Relaxed crystal structures

Dy5Pd2Tl (I4/mcm), relaxed in r2SCAN:
{"group": "I4/mcm", "cell": {"a": 7.83, "c": 13.321}, "sites": [["Dy", "4c", 0, 0, 0], ["Dy", "16l", 0.1576, 0.6576, 0.1405], ["Pd", "8h", 0.3659, 0.8659, 0], ["Tl", "4a", 0, 0, 0.25]]}

Dy5Tl3 (I4/mcm), no spin, relaxed in r2SCAN:
{"group": "I4/mcm", "cell": {"a": 12.091, "c": 6.104}, "sites": [["Dy", "4b", 0, 0.5, 0.25], ["Dy", "16k", 0.0832, 0.218, 0], ["Tl", "4a", 0, 0, 0.25], ["Tl", "8h", 0.161, 0.661, 0]]}

Dy5Pd2In (I4/mcm), relaxed in r2SCAN:
{"group": "I4/mcm", "cell": {"a": 7.823, "c": 13.378}, "sites": [["Dy", "4c", 0, 0, 0], ["Dy", "16l", 0.1582, 0.6582, 0.1404], ["Pd", "8h", 0.3661, 0.8661, 0], ["In", "4a", 0, 0, 0.25]]}

Dy5Pd2In (P212121), relaxed in r2SCAN:
{"group": "P2_12_12_1", "cell": {"a": 12.504, "b": 9.113, "c": 7.256}, "sites": [["Dy", "4a", 0.0884, 0.0363, 0.4246], ["Dy", "4a", 0.0796, 0.4746, 0.4405], ["Dy", "4a", 0.2279, 0.2781, 0.1013], ["Dy", "4a", 0.3028, 0.2795, 0.6143], ["Dy", "4a", 0.0061, 0.261, 0.7877], ["Pd", "4a", 0.4996, 0.2451, 0.8183], ["Pd", "4a", 0.3343, 0.4961, 0.3193], ["In", "4a", 0.3335, 0.9992, 0.3444]]}

Dy5Pd2In (P4/mmm), relaxed in r2SCAN:
{"group": "P4/mmm", "cell": {"a": 3.545, "c": 15.995}, "sites": [["Dy", "1a", 0, 0, 0], ["Pd", "2h", 0.5, 0.5, 0.1057], ["Dy", "2g", 0, 0, 0.2106], ["Dy", "2h", 0.5, 0.5, 0.3699], ["In", "1b", 0, 0, 0.5]]}
